Relaxed structures: amorphous Cu67W33

A learned potential made each cell by melting and quenching, and DFT then relaxed it at 0 K.

A cell of the glass, with its volume free (Cu66W33), relaxed in r2SCAN:
99
Lattice="10.9698 0 0 0 10.9698 0 0 0 10.9698" pbc="T T T"
Cu 7.518 3.117 0.029
Cu 5.072 1.983 0.113
W 2.172 0.227 0.39
Cu 1.658 4.285 0.356
Cu 6.311 5.139 0.497
Cu 10.152 3.518 0.574
Cu 4.018 4.645 0.72
Cu 0.024 5.873 0.726
Cu 6.032 9.391 0.89
Cu 7.28 7.346 0.984
Cu 2.328 6.602 1.176
W 3.488 9.1 1.21
W 0.988 8.788 1.34
Cu 7.906 0.109 1.547
Cu 9.486 9.129 1.724
Cu 1.153 2.465 1.803
Cu 4.696 0.334 1.929
W 10.853 0.304 1.852
Cu 3.535 2.54 1.942
Cu 4.835 6.838 1.877
Cu 6.464 2.104 1.994
Cu 9.047 2.155 2.151
Cu 9.297 6.699 2.162
W 7.974 4.5 2.484
Cu 10.906 4.344 2.645
Cu 7.494 9.095 2.806
W 5.405 4.428 2.948
W 2.097 0.183 2.975
W 2.842 5.062 3.123
Cu 0.597 6.685 3.145
Cu 5.256 8.814 3.301
W 2.709 8.204 3.456
Cu 6.458 0.166 3.714
W 7.098 6.818 3.832
Cu 0.321 9.403 3.812
W 9.12 0.028 3.942
Cu 2.01 2.539 4.085
Cu 9.324 8.097 4.139
W 4.858 2.211 4.214
W 7.571 2.563 4.269
Cu 4.024 10.593 4.338
W 10.252 2.453 4.524
W 9.359 5.289 4.53
W 4.677 6.564 4.703
Cu 0.925 4.695 4.811
W 3.615 4.118 5.38
W 7.296 9.176 5.393
W 0.758 0.52 5.462
W 6.596 4.848 5.466
Cu 2.309 6.59 5.479
Cu 0.095 7.268 5.472
Cu 4.732 8.924 5.778
W 2.119 9.244 5.86
Cu 5.54 0.304 6.048
Cu 3.253 1.29 6.136
W 9.96 9.639 6.203
W 8.148 0.709 6.3
Cu 1.389 3.01 6.466
W 8.738 3.541 6.492
W 8.691 6.745 6.598
W 5.822 2.792 6.815
Cu 10.81 4.98 6.978
W 6.282 7.307 7.056
Cu 4.772 5.233 7.355
Cu 2.168 5.335 7.417
W 10.424 1.725 7.524
Cu 1.003 7.566 7.623
W 3.594 7.578 7.754
W 3.532 10.091 7.817
Cu 3.393 3.25 7.872
Cu 7.91 9.066 7.898
Cu 0.773 10.277 8.066
Cu 6.206 10.59 8.162
W 7.363 4.837 8.308
Cu 2.033 1.291 8.382
W 7.492 1.937 8.621
Cu 10.08 8.514 8.622
Cu 4.648 1.398 8.69
Cu 9.176 10.846 8.699
Cu 1.092 3.788 8.924
Cu 10.09 6.081 8.963
W 9.456 3.547 9.149
Cu 5.566 6.216 9.45
Cu 7.855 7.188 9.399
Cu 5.742 8.612 9.447
Cu 5.356 3.689 9.464
Cu 3.315 5.085 9.479
Cu 2.094 8.971 9.749
Cu 1.411 6.552 9.789
Cu 4.43 10.562 10.25
Cu 0.446 1.836 10.264
Cu 2.934 2.585 10.288
Cu 3.783 7.308 10.427
Cu 10.775 10.18 10.407
Cu 6.701 0.374 10.462
Cu 8.194 9.435 10.507
Cu 9.122 1.231 10.718
Cu 9.923 7.726 10.833
Cu 8.668 5.429 10.927

A cell of the glass, with its volume free (Cu68W33), relaxed in r2SCAN:
101
Lattice="11.0445 0 0 0 11.0445 0 0 0 11.0445" pbc="T T T"
Cu 9.014 4.469 0.012
Cu 6.45 6.234 0.257
Cu 4.343 0.851 0.448
W 8.607 1.875 0.469
Cu 0.403 3.254 0.52
Cu 4.372 7.164 0.846
Cu 3.856 9.51 0.802
Cu 2.057 1.534 0.949
Cu 6.413 8.643 0.923
W 11.024 5.797 1.098
W 9.035 10.111 1.103
Cu 1.986 7.56 1.212
Cu 6.059 2.279 1.298
W 8.604 6.833 1.338
Cu 6.467 10.979 1.254
W 1.096 10.117 1.406
Cu 2.391 4.596 1.541
Cu 4.92 4.814 1.748
W 10.714 1.274 2.062
Cu 3.82 2.56 2.21
W 7.419 4.346 2.183
W 10.566 7.993 2.462
W 9.93 3.752 2.61
Cu 3.362 11.032 2.583
Cu 6.238 6.954 2.734
W 8.068 1.264 2.877
Cu 3.448 6.571 3.058
Cu 4.565 8.797 3.091
W 7.661 9.289 3.213
W 1.453 2.981 3.419
Cu 5.865 2.725 3.6
W 1.041 5.667 3.569
W 1.703 8.755 3.636
W 5.612 0.09 3.732
Cu 1.406 0.353 3.799
W 9.04 5.918 3.761
W 10.09 10.205 3.756
Cu 3.885 4.324 3.969
W 6.347 5.1 4.469
W 10.223 1.61 4.693
W 3.663 1.691 4.755
W 8.119 3.313 4.862
Cu 4.766 7.149 5.061
W 10.793 7.562 5.077
Cu 7.362 7.253 5.173
W 3.225 10.062 5.299
W 7.418 0.651 5.43
W 10.618 4.215 5.447
Cu 2.44 6.985 5.448
W 6.073 9.3 5.496
W 2.093 4.409 5.771
Cu 8.759 9.133 5.798
W 1.425 1.763 5.966
Cu 5.683 2.95 5.955
W 0.546 10.168 5.987
Cu 4.499 4.961 6.51
Cu 9.037 6.268 6.496
W 4.983 0.505 6.807
Cu 9.388 0.066 6.899
Cu 7.292 4.576 7.032
Cu 9.389 2.513 7.112
Cu 3.478 2.635 7.185
Cu 0.657 6.021 7.235
Cu 5.911 6.765 7.238
Cu 1.907 8.439 7.24
W 4.434 9.027 7.409
Cu 7.02 1.888 7.61
Cu 2.542 0.019 7.744
Cu 0.735 3.478 7.749
Cu 10.402 8.091 7.661
Cu 7.851 8.059 7.812
Cu 7.078 10.354 7.784
Cu 3.29 6.604 7.851
Cu 0.188 0.952 8.109
Cu 9.678 4.725 8.123
Cu 5.394 3.54 8.48
Cu 2.894 4.355 8.65
Cu 0.769 9.724 8.861
Cu 9.364 9.787 9.018
Cu 8.681 1.003 9.065
Cu 7.479 5.897 9.117
Cu 4.045 1.543 9.18
Cu 7.931 3.416 9.156
Cu 1.18 7.206 9.304
Cu 4.927 5.707 9.44
Cu 10.265 2.783 9.533
Cu 5.794 8.039 9.529
Cu 1.737 2.227 9.61
Cu 4.895 10.37 9.551
Cu 0.681 4.833 9.743
Cu 9.83 6.468 9.722
Cu 3.244 8.358 9.772
Cu 6.343 1.545 9.988
Cu 7.253 10.325 10.171
Cu 2.478 10.823 10.234
Cu 8.148 8.103 10.262
W 10.88 0.425 10.633
Cu 2.762 5.873 10.565
Cu 6.306 3.98 10.739
Cu 3.842 3.434 10.829
W 10.777 8.542 10.935

A cell of the glass, with its volume free (Cu66W33), relaxed in r2SCAN:
99
Lattice="10.9682 0 0 0 10.9682 0 0 0 10.9682" pbc="T T T"
Cu 10.583 6.96 0.219
Cu 9.173 10.67 0.183
W 3.646 3.881 0.254
W 1.432 5.13 0.394
Cu 9.84 4.181 0.675
W 5.93 2.614 0.788
W 5.889 5.413 0.786
Cu 5.481 8.227 0.862
W 1.046 2.595 0.979
Cu 8.385 6.12 0.992
Cu 3.174 8.755 1.134
Cu 6.714 10.95 1.056
W 8.405 1.967 1.435
Cu 7.834 8.432 1.4
Cu 1.807 10.782 1.606
Cu 10.293 9.034 1.726
W 3.66 6.26 1.944
Cu 4.419 10.565 1.865
Cu 10.556 0.672 1.981
Cu 1.294 7.6 2.013
Cu 10.671 5.777 2.325
W 3.422 1.897 2.351
Cu 8.41 10.536 2.621
W 7.778 3.962 2.776
W 2.188 4.373 2.849
W 5.093 4.173 2.939
Cu 6.273 6.881 2.905
W 10.505 3.227 3.105
Cu 6.231 9.418 3.084
W 6.16 1.31 3.202
Cu 4.127 8.387 3.436
Cu 8.64 6.295 3.524
Cu 1.937 9.458 3.7
W 1.319 1.482 3.871
Cu 8.473 8.629 3.914
Cu 10.56 10.236 3.94
Cu 10.737 7.781 3.984
W 8.935 1.478 4.181
Cu 1.919 6.581 4.152
Cu 4.049 0.028 4.27
Cu 4.392 6.14 4.599
W 3.777 2.893 4.721
Cu 10.736 5.419 4.655
Cu 6.727 5.309 4.771
W 6.657 2.729 5.177
Cu 1.452 3.892 5.184
W 6.927 10.707 5.206
Cu 8.794 4.17 5.294
W 6.599 7.778 5.433
Cu 3.042 8.029 5.618
Cu 0.648 8.969 5.936
Cu 10.54 2.713 5.957
Cu 9.182 9.637 6.03
Cu 2.496 10.451 6.041
Cu 10.943 0.351 6.081
W 8.982 6.963 6.056
Cu 4.759 1.205 6.369
Cu 5.129 4.482 6.383
Cu 2.889 5.444 6.386
Cu 1.999 1.751 6.514
Cu 0.837 6.676 6.456
W 4.933 9.518 6.518
W 8.351 1.212 6.831
Cu 10.248 4.994 7.101
W 7.351 5.449 7.431
Cu 1.291 3.904 7.519
W 4.828 6.848 7.489
Cu 3.644 3.137 7.601
Cu 6.484 2.748 7.806
W 7.481 8.51 7.802
Cu 10.342 8.213 7.979
W 6.312 0.021 8.097
Cu 10.942 1.698 8.138
Cu 8.895 3.327 8.113
W 2.529 8.069 8.097
Cu 0.99 10.319 8.109
Cu 3.44 0.312 8.279
W 9.209 10.514 8.57
Cu 2.81 5.233 8.89
Cu 0.676 6.265 8.888
W 5.368 4.654 9.101
W 4.744 8.91 9.12
W 9.088 6.014 9.192
Cu 4.83 2.088 9.416
Cu 2.015 2.649 9.381
Cu 10.891 3.995 9.483
W 6.718 6.969 9.803
Cu 7.442 1.358 9.888
Cu 2.52 9.946 10.114
Cu 9.719 2.04 10.201
Cu 8.955 8.351 10.179
Cu 0.195 9.177 10.203
Cu 7.041 9.635 10.188
Cu 0.627 0.569 10.324
W 7.631 4.066 10.29
Cu 4.086 6.658 10.301
Cu 1.922 7.536 10.545
Cu 4.976 10.966 10.493
Cu 3.052 1.203 10.907

A cell of the glass, with its volume free (Cu68W33), relaxed in r2SCAN:
101
Lattice="11.0203 0 0 0 11.0203 0 0 0 11.0203" pbc="T T T"
W 10.297 1.814 0.037
W 6.032 1.906 0.048
Cu 6.097 7.436 0.01
W 3.95 0.297 0.114
W 1.59 6.372 0.09
Cu 3.381 2.715 0.32
W 1.982 9.426 0.292
W 6.593 10.187 0.498
Cu 7.585 5.669 0.623
Cu 1.388 0.787 0.841
W 9.896 10.325 0.887
Cu 3.851 7.379 1.035
Cu 3.34 5 1.233
W 1.146 3.546 1.259
Cu 10.296 5.899 1.272
Cu 9.549 3.736 1.518
W 8.599 8.004 1.516
W 8.348 1.249 1.799
Cu 7.073 3.589 1.787
W 0.55 8.105 1.918
Cu 5.605 5.668 2.021
Cu 4.3 9.648 2.002
Cu 4.754 3.31 2.239
Cu 5.357 0.867 2.287
Cu 2.923 1.601 2.449
Cu 6.041 7.969 2.383
Cu 1.548 5.912 2.78
Cu 8.067 5.635 2.905
W 1.558 10.329 2.927
W 10.984 1.657 2.966
W 7.298 10.225 3.029
Cu 3.049 7.966 3.219
W 9.849 9.763 3.465
Cu 10.822 4.517 3.607
Cu 3.763 5.421 3.552
Cu 6.74 2.05 3.745
Cu 8.768 3.35 3.662
Cu 2.081 3.529 3.721
Cu 10.114 6.846 3.665
Cu 3.997 11.017 4.032
Cu 7.853 7.812 4.087
Cu 6.22 4.286 4.169
Cu 4.261 2.457 4.397
Cu 5.695 6.606 4.535
Cu 0.922 8.202 4.509
Cu 5.281 9.007 4.478
W 9.002 0.949 4.718
Cu 2.11 1.383 4.827
Cu 8.642 5.532 5.21
Cu 0.402 10.885 5.213
Cu 6.057 0.446 5.267
Cu 1.803 5.276 5.296
Cu 2.75 9.541 5.307
Cu 3.404 7.169 5.437
W 10.772 2.744 5.544
Cu 7.888 9.784 5.51
Cu 4.242 4.771 5.74
Cu 9.776 8.18 5.733
W 7.988 2.97 6.01
Cu 10.736 5.781 6.197
Cu 6.993 7.631 6.343
Cu 5.345 2.557 6.431
Cu 3.798 0.491 6.646
Cu 2.857 3.016 6.61
W 6.684 5.007 6.671
Cu 1.376 7.54 6.716
Cu 5.701 9.682 6.765
Cu 9.899 10.7 7
Cu 7.602 0.667 7.168
Cu 1.272 1.238 7.205
Cu 4.881 6.754 7.241
Cu 1.321 9.859 7.208
Cu 3.643 8.814 7.544
Cu 2.616 5.733 7.635
Cu 0.892 3.91 7.667
Cu 8.771 6.954 7.716
Cu 8.052 9.432 7.831
W 9.201 4.434 7.913
Cu 10.484 8.56 8.021
Cu 4.611 4.457 8.142
W 9.912 2.016 8.152
W 6.765 2.739 8.472
Cu 0.298 6.236 8.544
Cu 6.073 8.242 8.709
W 4.096 2.079 8.872
Cu 2.825 10.723 8.888
W 5.629 11.011 8.968
W 6.804 5.691 9.1
Cu 1.942 8.125 9.061
W 0.221 10.62 9.504
W 1.476 2.026 9.623
Cu 4.026 6.54 9.636
Cu 2.661 4.382 9.704
W 8.243 0.581 9.811
Cu 9.187 6.07 10.005
W 10.991 4.216 10.124
W 8.274 8.726 10.167
Cu 4.273 8.936 10.155
W 8.198 3.432 10.351
W 10.745 7.97 10.476
W 5.289 4.373 10.678

A cell of the glass, with its volume free (Cu66W33), relaxed in r2SCAN:
99
Lattice="10.9757 0 0 0 10.9757 0 0 0 10.9757" pbc="T T T"
Cu 8.192 0.031 0.283
Cu 6.468 6.461 0.639
Cu 7.394 8.762 0.631
Cu 5.519 10.268 0.622
W 5.998 3.812 0.722
Cu 8.841 6.833 0.651
Cu 3.096 10.336 0.957
Cu 3.837 8.032 1.181
Cu 1.31 8.22 1.232
Cu 2.201 5.975 1.445
Cu 0.66 10.541 1.37
W 8.664 4.332 1.508
Cu 3.215 3.807 1.569
Cu 10.838 6.379 1.571
W 0.345 3.895 1.691
Cu 1.886 1.652 1.779
W 9.977 1.668 1.751
Cu 4.481 1.314 1.894
W 7.053 1.816 1.868
Cu 4.574 5.832 2.33
Cu 9.54 9.941 2.256
Cu 5.909 8.001 2.436
Cu 7.136 10.237 2.574
Cu 8.352 7.855 2.845
Cu 4.662 9.982 2.895
Cu 6.931 5.667 2.966
Cu 2.1 9.557 3.087
W 5.151 3.436 3.281
Cu 2.89 7.329 3.453
Cu 0.224 7.978 3.493
Cu 9.507 5.787 3.573
Cu 1.073 5.628 3.701
W 0.33 0.642 3.872
W 2.102 3.186 3.949
W 7.775 3.291 3.864
W 10.452 3.335 3.999
W 3 0.739 4.09
W 8.657 0.811 4.099
Cu 3.556 5.163 4.468
Cu 5.242 7.012 4.476
W 5.662 0.857 4.569
W 9.427 9.295 4.8
W 6.665 9.186 4.861
Cu 7.749 6.831 5.109
Cu 6.184 4.944 5.22
W 3.861 9.131 5.17
Cu 1.539 7.259 5.606
W 1.224 9.847 5.601
W 4.337 2.795 5.664
Cu 10.171 6.929 5.656
Cu 8.911 4.736 5.785
Cu 0.439 4.768 5.956
W 1.259 1.966 6.1
Cu 9.359 2.374 6.199
Cu 3.656 6.592 6.286
W 7.571 0.108 6.369
Cu 10.181 0.167 6.424
Cu 6.97 2.939 6.421
W 3.346 0.538 6.717
Cu 2.655 4.324 6.921
W 8.393 8.518 7.066
W 5.348 9.937 7.162
Cu 5.145 4.678 7.28
W 5.792 7.499 7.273
Cu 7.519 5.619 7.493
W 0.057 8.541 7.641
W 2.832 8.697 7.749
Cu 5.496 1.566 7.832
Cu 9.866 6.098 7.988
Cu 1.338 6.281 7.995
W 1.17 10.924 8.121
Cu 9.086 3.794 8.186
Cu 0.571 3.915 8.224
Cu 10.418 1.776 8.363
Cu 7.981 1.441 8.472
Cu 2.477 2.318 8.56
Cu 3.648 6.069 8.583
Cu 9.397 10.349 8.634
Cu 6.732 3.522 8.86
W 6.854 10.001 9.239
Cu 4.367 3.766 9.348
Cu 5.913 5.846 9.351
W 7.907 7.64 9.356
W 3.929 10.776 9.367
W 4.824 8.317 9.689
Cu 8.072 5.134 10.037
Cu 10.885 7.201 9.99
Cu 1.271 9.363 10.101
Cu 2.054 4.595 10.199
Cu 2.343 7.226 10.19
Cu 10.439 4.88 10.315
Cu 10.44 0.444 10.448
W 6.092 1.513 10.351
Cu 0.529 2.666 10.404
Cu 1.809 0.723 10.468
W 8.708 2.598 10.653
Cu 3.566 2.18 10.842
Cu 9.81 9.098 10.906
Cu 4.153 5.722 10.968

A cell of the glass, with its volume free (Cu68W33), relaxed in r2SCAN:
101
Lattice="11.0411 0 0 0 11.0411 0 0 0 11.0411" pbc="T T T"
W 3.258 6.785 0.067
W 4.867 4.834 0.215
W 3.699 9.595 0.459
Cu 2.302 4.159 0.59
Cu 7.173 1.344 0.68
Cu 0.674 6.233 0.779
Cu 10.522 8.455 0.797
W 0.692 10.949 0.815
W 2.76 1.385 0.992
Cu 5.084 2.452 1.098
Cu 9.762 4.512 1.116
Cu 7.34 3.805 1.242
Cu 9.493 1.589 1.272
Cu 0.485 2.76 1.254
Cu 8.936 6.664 1.439
Cu 7.158 8.359 1.723
Cu 8.895 10.172 1.67
Cu 1.848 8.237 1.774
Cu 6.126 6.165 1.979
W 5.455 10.842 2.217
W 2.924 5.97 2.409
W 4.566 8.252 2.485
Cu 4.655 4.058 2.74
Cu 0.481 4.718 2.765
W 2.515 10.553 2.787
Cu 6.572 2.371 2.946
Cu 2.229 3.131 2.981
Cu 0.168 9.394 3.04
Cu 9.327 3.125 3.224
Cu 9.162 8.173 3.19
Cu 8.311 0.819 3.323
W 0.104 0.988 3.256
Cu 0.414 6.999 3.423
Cu 4.148 1.738 3.471
Cu 7.179 4.632 3.58
Cu 9.346 5.629 3.663
W 6.9 9.652 3.935
Cu 7.297 6.983 4.067
Cu 4.81 5.887 4.186
W 2.752 7.971 4.406
Cu 9.489 10.12 4.52
Cu 0.366 3.284 4.744
Cu 1.983 5.476 4.679
W 4.165 10.422 4.691
Cu 6.277 0.975 4.764
W 1.896 1.244 5.106
Cu 5.689 3.533 5.051
Cu 3.299 3.647 5.135
W 5.385 8.125 5.319
Cu 10.26 7.963 5.363
W 9.808 1.348 5.544
Cu 10.823 5.399 5.521
W 1.126 9.89 5.485
W 8.49 3.641 5.751
Cu 4.333 1.675 5.994
Cu 7.827 8.438 6.241
Cu 7.779 10.908 6.225
Cu 8.864 6.297 6.344
W 6.433 5.693 6.373
W 3.857 6.247 6.59
W 1.396 7.224 6.583
Cu 3.456 8.887 6.771
Cu 1.755 4.592 6.936
Cu 9.874 9.926 6.94
Cu 5.565 10.483 6.858
W 6.716 2.235 7.036
Cu 3.018 0.051 7.167
W 0.555 0.687 7.42
Cu 4.455 3.735 7.408
W 10.792 3.142 7.587
Cu 5.691 8.067 7.834
Cu 10.604 5.628 7.904
Cu 2.35 2.466 7.958
W 8.905 1.496 8.148
Cu 1.403 9.274 8.089
W 8.133 4.509 8.246
Cu 10.135 7.969 8.248
Cu 4.581 1.345 8.358
Cu 7.812 7.113 8.475
Cu 8.04 9.579 8.512
Cu 3.392 7.676 8.783
W 5.462 5.637 8.882
Cu 6.711 0.385 9.012
Cu 4.606 9.88 9.024
Cu 2.883 4.983 9.077
Cu 1.163 6.753 9.247
Cu 10.624 10.16 9.398
W 6.426 2.983 9.592
W 2.3 0.227 9.731
W 0.24 1.791 9.918
Cu 3.665 2.83 10.013
Cu 0.45 4.408 9.974
Cu 9.844 6.296 10.13
W 8.972 3.082 10.237
Cu 8.851 0.172 10.448
Cu 1.453 8.784 10.438
Cu 4.909 0.693 10.627
W 5.681 7.751 10.586
Cu 8.428 8.361 10.58
W 7.389 5.735 10.665
Cu 6.663 10.067 11.033
